Relaxed surfaces of Cu3Cd2Al (P4132)

Miller indices refer to the conventional cell with roughly a = 7.1 Å. A slab's termination, or an adsorbate's site, needn't be the most stable one. Unless it was free, the lattice is the bulk crystal's, which may come from another functional.

A (110) slab (8 Al, 16 Cd and 24 Cu atoms), relaxed in r2SCAN:
48
Lattice="7.0861 0 0 0 10.0213 0 0 0 24.4253" pbc="T T F"
Cu 5.987 7.541 7.595
Cu 2.871 9.996 7.595
Cd 5.433 0.085 8.115
Cd 3.425 7.431 8.115
Cd 3.383 2.442 8.41
Cd 5.475 5.074 8.41
Al 0.886 8.769 8.373
Cu 0.897 1.247 8.559
Cu 0.875 6.269 8.559
Cu 0.886 3.758 8.656
Al 6.078 2.475 9.486
Al 2.779 5.041 9.486
Cu 6.324 7.551 9.943
Cu 2.533 9.987 9.943
Cu 4.429 3.758 10.858
Al 4.429 8.769 10.948
Cd 0.014 -0.001 11.049
Cu 4.437 1.229 10.972
Cd 1.81 2.46 10.992
Cd 7.047 5.056 10.992
Cu 4.421 6.287 10.972
Cd 1.757 7.517 11.049
Cu 6.269 2.526 12.037
Cu 2.589 4.989 12.037
Cu 6.132 7.537 12.388
Cu 2.726 10 12.388
Cd 5.353 0.046 13.433
Cd 3.557 2.506 13.376
Cd 5.3 5.01 13.376
Cd 3.504 7.47 13.433
Cu 0.894 1.276 13.453
Al 0.886 3.758 13.477
Cu 0.878 6.24 13.453
Cu 0.886 8.769 13.567
Cu 6.076 2.54 14.482
Cu 2.781 4.976 14.482
Al 2.535 0.03 14.939
Al 6.322 7.486 14.939
Cu 4.429 8.769 15.77
Cu 4.44 1.259 15.867
Cu 4.418 6.257 15.867
Cd 6.926 0.064 16.015
Cd 1.932 7.452 16.015
Al 4.429 3.758 16.052
Cd 1.89 2.42 16.311
Cd 6.968 5.096 16.311
Cu 6.414 2.531 16.83
Cu 2.444 4.985 16.83

A (110) slab with H added as an adsorbate (8 Al, 16 Cd, 24 Cu and 1 H atoms), relaxed in r2SCAN with the first 26 atoms held:
49
Lattice="7.0861 0 0 0 10.0213 0 0 0 24.4253" pbc="T T F"
Cu 5.987 7.541 6.345
Cu 2.871 9.996 6.345
Cd 5.433 0.085 6.865
Cd 3.425 7.431 6.865
Al 0.886 8.769 7.123
Cd 3.383 2.442 7.16
Cd 5.475 5.074 7.16
Cu 0.897 1.247 7.309
Cu 0.875 6.269 7.309
Cu 0.886 3.758 7.406
Al 6.078 2.475 8.236
Al 2.779 5.041 8.236
Cu 6.324 7.551 8.693
Cu 2.533 9.987 8.693
Cu 4.429 3.758 9.608
Cu 4.437 1.229 9.722
Cd 1.81 2.46 9.742
Cd 7.047 5.056 9.742
Cu 4.421 6.287 9.722
Al 4.429 8.769 9.698
Cd 0.014 -0.001 9.799
Cd 1.757 7.517 9.799
Cu 6.269 2.526 10.787
Cu 2.589 4.989 10.787
Cu 6.132 7.537 11.138
Cu 2.726 10 11.138
Cd 3.573 2.515 12.101
Cd 5.291 5.008 12.126
Cd 5.345 0.064 12.198
Al 0.886 3.751 12.245
Cu 0.893 6.242 12.218
Cd 3.51 7.466 12.19
Cu 0.882 1.273 12.274
Cu 0.875 8.771 12.328
Cu 6.06 2.564 13.236
Cu 2.797 4.964 13.249
Al 2.554 0.017 13.661
Al 6.32 7.446 13.694
Cu 4.419 8.746 14.526
Cu 4.414 1.266 14.598
Cu 4.432 6.245 14.632
Cd 1.933 7.462 14.794
Cd 6.874 9.973 14.791
Al 4.489 3.755 14.855
Cd 1.953 2.478 15.019
Cd 7.029 5.036 15.027
Cu 6.457 2.449 15.618
Cu 2.499 5.017 15.616
H 0.396 1.366 16.184

A (110) slab with H added as an adsorbate (8 Al, 16 Cd, 24 Cu and 1 H atoms), relaxed in r2SCAN with the first 26 atoms held:
49
Lattice="7.0861 0 0 0 10.0213 0 0 0 24.4253" pbc="T T F"
Cu 5.987 7.541 6.345
Cu 2.871 9.996 6.345
Cd 5.433 0.085 6.865
Cd 3.425 7.431 6.865
Al 0.886 8.769 7.123
Cd 3.383 2.442 7.16
Cd 5.475 5.074 7.16
Cu 0.897 1.247 7.309
Cu 0.875 6.269 7.309
Cu 0.886 3.758 7.406
Al 6.078 2.475 8.236
Al 2.779 5.041 8.236
Cu 6.324 7.551 8.693
Cu 2.533 9.987 8.693
Cu 4.429 3.758 9.608
Cu 4.437 1.229 9.722
Cd 1.81 2.46 9.742
Cd 7.047 5.056 9.742
Cu 4.421 6.287 9.722
Al 4.429 8.769 9.698
Cd 0.014 -0.001 9.799
Cd 1.757 7.517 9.799
Cu 6.269 2.526 10.787
Cu 2.589 4.989 10.787
Cu 6.132 7.537 11.138
Cu 2.726 10 11.138
Cd 3.556 2.511 12.14
Cd 5.339 0.029 12.222
Cu 0.883 1.271 12.216
Cd 5.295 5.02 12.157
Cu 0.881 6.239 12.19
Cd 3.495 7.47 12.201
Al 0.891 3.757 12.262
Cu 0.888 8.759 12.322
Cu 6.061 2.546 13.232
Cu 2.797 4.995 13.236
Al 2.551 0.022 13.671
Al 6.277 7.469 13.655
Cu 4.449 1.248 14.636
Cu 4.41 8.758 14.645
Cu 4.369 6.269 14.743
Cd 6.944 0.053 14.788
Al 4.412 3.758 14.835
Cd 1.81 7.409 14.773
Cd 1.896 2.347 15.143
Cd 6.903 5.128 15.204
Cu 6.418 2.532 15.587
Cu 2.374 4.91 15.585
H 3.954 7.556 15.689

A (100) slab with H added as an adsorbate (8 Al, 16 Cd, 24 Cu and 1 H atoms), relaxed in r2SCAN with the first 25 atoms held:
49
Lattice="7.0861 0 0 0 7.0861 0 0 0 28.4553" pbc="T T F"
Cd 1.684 5.369 6.267
Al 2.55 2.73 6.765
Cu 1.046 0.861 6.923
Cd 6.707 3.312 6.907
Cu 4.279 4.576 6.88
Cu 6.236 6.027 6.948
Cd 3.717 0.145 7.23
Al 6.193 0.928 8.433
Cu 4.421 2.631 8.458
Cu 2.667 4.376 8.709
Cu 0.877 6.256 8.703
Cd 5.27 5.258 9.395
Cd 1.861 1.729 9.484
Cu 4.463 0.871 10.287
Cu 6.194 2.641 10.297
Al 0.845 4.41 10.301
Cu 2.667 6.197 10.362
Cd 0.039 0.087 11.248
Cd 3.614 3.481 11.196
Cu 2.691 0.906 12.105
Cu 0.905 2.684 12.087
Cu 6.198 4.445 12.08
Al 4.44 6.211 12.077
Cd 5.377 1.822 12.961
Cd 1.709 5.365 12.994
Cu 4.403 4.444 13.835
Cu 0.891 0.908 13.882
Al 2.657 2.665 13.874
Cu 6.181 6.226 13.852
Cd 7.053 3.613 14.697
Cd 3.47 7.033 14.738
Al 6.205 0.862 15.628
Cu 4.443 2.682 15.606
Cu 2.631 4.432 15.63
Cu 0.875 6.173 15.63
Cd 5.248 5.297 16.419
Cd 1.799 1.707 16.529
Cu 4.385 0.859 17.269
Cu 6.246 2.652 17.296
Al 0.906 4.435 17.474
Cu 2.643 6.206 17.46
Cd 3.482 3.651 18.346
Cd 0.185 6.926 18.562
Cu 6.04 4.408 19.003
Cu 2.751 1.013 19.113
Cu 0.858 2.517 19.064
Al 4.484 6.252 19.185
Cd 5.348 1.842 19.713
H 1.855 1.862 20.178

A (100) slab with H added as an adsorbate (8 Al, 16 Cd, 24 Cu and 1 H atoms), relaxed in r2SCAN with the first 25 atoms held:
49
Lattice="7.0861 0 0 0 7.0861 0 0 0 28.4553" pbc="T T F"
Cd 1.684 5.369 6.267
Al 2.55 2.73 6.765
Cu 1.046 0.861 6.923
Cd 6.707 3.312 6.907
Cu 4.279 4.576 6.88
Cu 6.236 6.027 6.948
Cd 3.717 0.145 7.23
Al 6.193 0.928 8.433
Cu 4.421 2.631 8.458
Cu 2.667 4.376 8.709
Cu 0.877 6.256 8.703
Cd 5.27 5.258 9.395
Cd 1.861 1.729 9.484
Cu 4.463 0.871 10.287
Cu 6.194 2.641 10.297
Al 0.845 4.41 10.301
Cu 2.667 6.197 10.362
Cd 0.039 0.087 11.248
Cd 3.614 3.481 11.196
Cu 2.691 0.906 12.105
Cu 0.905 2.684 12.087
Cu 6.198 4.445 12.08
Al 4.44 6.211 12.077
Cd 5.377 1.822 12.961
Cd 1.709 5.365 12.994
Cu 4.397 4.443 13.837
Cu 6.184 6.235 13.849
Cu 0.888 0.903 13.871
Al 2.65 2.664 13.865
Cd 7.058 3.62 14.677
Cd 3.478 7.039 14.748
Al 6.227 0.882 15.641
Cu 4.411 2.659 15.593
Cu 2.615 4.403 15.649
Cu 0.87 6.182 15.646
Cd 5.237 5.291 16.421
Cd 1.813 1.676 16.583
Cu 6.223 2.754 17.226
Cu 4.424 0.859 17.285
Cu 2.687 6.19 17.422
Al 0.911 4.497 17.513
Cd 3.437 3.61 18.473
Cu 0.898 2.508 18.98
Cu 6.041 4.473 18.998
Cd 0.325 6.886 18.957
Cu 2.798 0.963 19.199
Al 4.444 6.251 19.25
Cd 5.453 1.894 19.643
H 3.521 0.075 20.439

A (100) slab (8 Al, 16 Cd and 24 Cu atoms), relaxed in r2SCAN with the first 25 atoms held:
48
Lattice="7.0861 0 0 0 7.0861 0 0 0 28.4553" pbc="T T F"
Cd 1.684 5.369 6.267
Al 2.55 2.73 6.765
Cu 1.046 0.861 6.923
Cd 6.707 3.312 6.907
Cu 4.279 4.576 6.88
Cu 6.236 6.027 6.948
Cd 3.717 0.145 7.23
Al 6.193 0.928 8.433
Cu 4.421 2.631 8.458
Cu 2.667 4.376 8.709
Cu 0.877 6.256 8.703
Cd 5.27 5.258 9.395
Cd 1.861 1.729 9.484
Cu 4.463 0.871 10.287
Cu 6.194 2.641 10.297
Al 0.845 4.41 10.301
Cu 2.667 6.197 10.362
Cd 0.039 0.087 11.248
Cd 3.614 3.481 11.196
Cu 2.691 0.906 12.105
Cu 0.905 2.684 12.087
Cu 6.198 4.445 12.08
Al 4.44 6.211 12.077
Cd 5.377 1.822 12.961
Cd 1.709 5.365 12.994
Cu 4.398 4.449 13.845
Cu 0.892 0.902 13.866
Al 2.65 2.667 13.866
Cu 6.182 6.227 13.862
Cd 7.049 3.624 14.689
Cd 3.479 7.027 14.738
Al 6.242 0.869 15.634
Cu 4.418 2.66 15.587
Cu 0.894 6.182 15.637
Cu 2.626 4.416 15.652
Cd 5.233 5.277 16.447
Cd 1.814 1.711 16.534
Cu 4.426 0.835 17.229
Cu 6.211 2.709 17.238
Al 0.898 4.469 17.499
Cu 2.668 6.178 17.471
Cd 3.382 3.682 18.657
Cu 2.807 1.034 19.044
Cu 0.856 2.489 18.98
Cu 6.044 4.408 19.006
Cd 0.376 6.863 18.985
Al 4.537 6.276 19.165
Cd 5.399 1.831 19.67

A (111) slab (12 Al, 24 Cd and 36 Cu atoms), relaxed in r2SCAN with the first 36 atoms held:
72
Lattice="10.0213 0 0 5.0106 8.6787 0 0 0 25.1669" pbc="T T F"
Al 6.241 0.738 5.83
Al 2.529 2.904 5.83
Al 6.261 5.036 5.83
Cu 1.233 0.742 6.102
Cu 8.762 0.697 6.102
Cu 3.799 0.754 6.074
Cu 7.469 2.913 6.074
Cu 3.764 5.012 6.074
Cu 8.715 5.049 6.106
Cu 11.312 5.023 6.106
Cu 5.036 7.24 6.102
Cu 10.037 7.285 6.106
Cd 9.966 2.87 7.273
Cd 12.574 7.196 7.273
Cd 7.524 7.291 7.273
Cd 5.011 2.893 7.506
Cu 7.439 1.415 8.02
Cu 2.516 1.529 8.02
Cu 5.076 5.735 8.02
Al 10.021 5.786 8.028
Cd 0 0 8.494
Cd 4.937 0.047 8.588
Cd 7.512 4.252 8.588
Cd 2.583 4.38 8.588
Cu 10.033 4.332 10.031
Cu 8.757 6.502 10.031
Cu 11.274 6.523 10.031
Cu 2.481 0 10.051
Al 7.516 0 10.051
Cu 8.781 2.149 10.051
Al 1.253 2.17 10.051
Cu 3.746 2.177 10.07
Cu 6.263 2.156 10.07
Cu 5.023 4.346 10.07
Cu 3.77 6.53 10.051
Al 6.263 6.509 10.051
Cd 7.588 4.298 11.551
Cd 12.526 4.422 11.551
Cd 9.95 8.637 11.551
Cd 0 0 11.652
Al 5.011 2.893 12.076
Cu 10.056 2.885 12.082
Cu 7.492 7.207 12.082
Cu 12.517 7.266 12.082
Cd 10.021 5.786 12.54
Cd 2.504 1.362 12.661
Cd 7.59 1.488 12.661
Cd 4.938 5.829 12.661
Cu 5.01 1.428 14.053
Cu 10.051 1.432 14.108
Cu 3.743 3.625 14.053
Cu 6.279 3.625 14.053
Cu 8.779 3.63 14.077
Al 11.277 3.622 14.124
Al 7.519 5.78 14.124
Cu 12.509 5.788 14.077
Cu 6.236 7.937 14.108
Cu 8.776 7.939 14.077
Al 11.267 7.955 14.124
Cu 13.777 7.988 14.108
Cd 2.555 1.451 15.796
Cd 7.487 1.487 15.796
Cd 4.99 5.741 15.796
Cd 10.021 5.786 15.924
Cu 5.005 0.005 16.119
Cu 2.512 4.342 16.119
Cu 7.515 4.332 16.119
Al 0 0 16.224
Cd 5.011 2.893 16.445
Cd 9.966 2.902 16.567
Cd 12.546 7.18 16.567
Cd 7.552 7.275 16.567

A (111) slab with H added as an adsorbate (12 Al, 24 Cd, 36 Cu and 1 H atoms), relaxed in r2SCAN with the first 36 atoms held:
73
Lattice="10.0213 0 0 5.0106 8.6787 0 0 0 25.1669" pbc="T T F"
Cd 9.967 2.904 6.091
Cd 12.545 7.18 6.091
Cd 7.552 7.274 6.091
Cd 5.011 2.893 6.214
Al 0 0 6.438
Cu 5.009 0 6.542
Cu 2.506 4.341 6.542
Cu 7.517 4.338 6.542
Cd 10.021 5.786 6.754
Cd 2.553 1.448 6.879
Cd 7.491 1.487 6.879
Cd 4.988 5.744 6.879
Al 11.277 3.621 8.539
Al 7.519 5.781 8.539
Al 11.268 7.956 8.539
Cu 5.009 1.427 8.601
Cu 10.049 1.433 8.554
Cu 3.742 3.627 8.601
Cu 6.281 3.624 8.601
Cu 8.777 3.63 8.581
Cu 12.51 5.786 8.581
Cu 6.238 7.939 8.554
Cu 8.777 7.941 8.581
Cu 13.778 7.986 8.554
Cd 2.505 1.367 10.031
Cd 7.584 1.486 10.031
Cd 4.942 5.825 10.031
Cd 10.021 5.786 10.143
Al 5.011 2.893 10.571
Cu 10.045 2.893 10.571
Cu 7.504 7.211 10.571
Cu 12.515 7.253 10.571
Cd 0 0 10.998
Cd 7.584 4.3 11.11
Cd 12.527 4.418 11.11
Cd 9.953 8.639 11.11
Cu 2.482 0.007 12.639
Cu 6.258 2.147 12.611
Cu 8.774 2.145 12.639
Cu 3.741 2.185 12.611
Al 11.262 2.18 12.631
Cu 5.033 4.346 12.611
Cu 10.024 4.328 12.646
Cu 3.776 6.526 12.639
Al 6.278 6.514 12.631
Cu 8.757 6.512 12.646
Cu 11.283 6.517 12.646
Al 12.523 8.663 12.631
Cd 4.94 0.058 14.112
Cd 7.501 4.249 14.112
Cd 2.591 4.371 14.112
Cd 0 0 14.197
Cu 7.483 1.38 14.693
Cu 2.464 1.508 14.693
Cu 5.085 5.791 14.693
Al 10.021 5.786 14.656
Cd 5.011 2.893 15.176
Cd 9.966 2.864 15.4
Cd 12.579 7.198 15.4
Cd 7.519 7.295 15.4
Cu 3.798 0.751 16.615
Cu 7.472 2.914 16.615
Cu 3.762 5.014 16.615
Cu 8.718 5.05 16.578
Cu 11.311 5.025 16.578
Cu 10.036 7.283 16.578
Cu 1.236 0.75 16.669
Cu 8.754 0.696 16.669
Cu 5.042 7.233 16.669
Al 6.239 0.734 16.87
Al 2.527 2.908 16.87
Al 6.266 5.036 16.87
H 0 0 17.61

A (111) slab with H added as an adsorbate (12 Al, 24 Cd, 36 Cu and 1 H atoms), relaxed in r2SCAN with the first 36 atoms held:
73
Lattice="10.0213 0 0 5.0106 8.6787 0 0 0 25.1669" pbc="T T F"
Cd 9.967 2.904 6.091
Cd 12.545 7.18 6.091
Cd 7.552 7.274 6.091
Cd 5.011 2.893 6.214
Al 0 0 6.438
Cu 5.009 0 6.542
Cu 2.506 4.341 6.542
Cu 7.517 4.338 6.542
Cd 10.021 5.786 6.754
Cd 2.553 1.448 6.879
Cd 7.491 1.487 6.879
Cd 4.988 5.744 6.879
Al 11.277 3.621 8.539
Al 7.519 5.781 8.539
Al 11.268 7.956 8.539
Cu 5.009 1.427 8.601
Cu 10.049 1.433 8.554
Cu 3.742 3.627 8.601
Cu 6.281 3.624 8.601
Cu 8.777 3.63 8.581
Cu 12.51 5.786 8.581
Cu 6.238 7.939 8.554
Cu 8.777 7.941 8.581
Cu 13.778 7.986 8.554
Cd 2.505 1.367 10.031
Cd 7.584 1.486 10.031
Cd 4.942 5.825 10.031
Cd 10.021 5.786 10.143
Al 5.011 2.893 10.571
Cu 10.045 2.893 10.571
Cu 7.504 7.211 10.571
Cu 12.515 7.253 10.571
Cd 0 0 10.998
Cd 7.584 4.3 11.11
Cd 12.527 4.418 11.11
Cd 9.953 8.639 11.11
Cu 8.787 2.145 12.633
Cu 3.746 2.181 12.588
Cu 6.259 2.152 12.585
Al 11.265 2.181 12.648
Cu 5.028 4.34 12.603
Cu 10.029 4.331 12.65
Al 6.275 6.517 12.647
Cu 8.757 6.506 12.646
Cu 11.276 6.52 12.648
Al 12.519 8.663 12.635
Cu 2.478 0.004 12.659
Cu 3.771 6.532 12.667
Cd 4.95 0.057 14.125
Cd 7.504 4.254 14.134
Cd 2.583 4.378 14.134
Cd 10.017 0.004 14.239
Cu 7.478 1.446 14.646
Cu 2.527 1.542 14.679
Cu 5.076 5.73 14.682
Al 10.022 5.788 14.669
Cd 5.003 2.899 15.201
Cd 7.519 7.301 15.409
Cd 9.972 2.882 15.46
Cd 12.575 7.2 15.454
Cu 1.236 0.748 16.615
Cu 8.782 0.705 16.621
Cu 3.784 0.776 16.627
Cu 7.478 2.937 16.64
Cu 3.765 5.019 16.639
Cu 11.309 5.037 16.61
Cu 8.714 5.067 16.605
Cu 5.045 7.245 16.613
Cu 10.037 7.287 16.588
Al 6.309 0.78 16.76
Al 2.507 2.919 16.892
Al 6.263 5.054 16.883
H 9.909 8.668 17.655
